Relaxed crystal structures

Sc5Sb3S (P63/mcm), relaxed in r2SCAN+rVV10:
{"group": "P6_3/mcm", "cell": {"a": 8.444, "c": 6.135}, "sites": [["Sc", "4d", "1/3", "2/3", 0], ["Sc", "6g", 0.2493, 0, 0.25], ["Sb", "6g", 0.6019, 0, 0.25], ["S", "2b", 0, 0, 0]]}
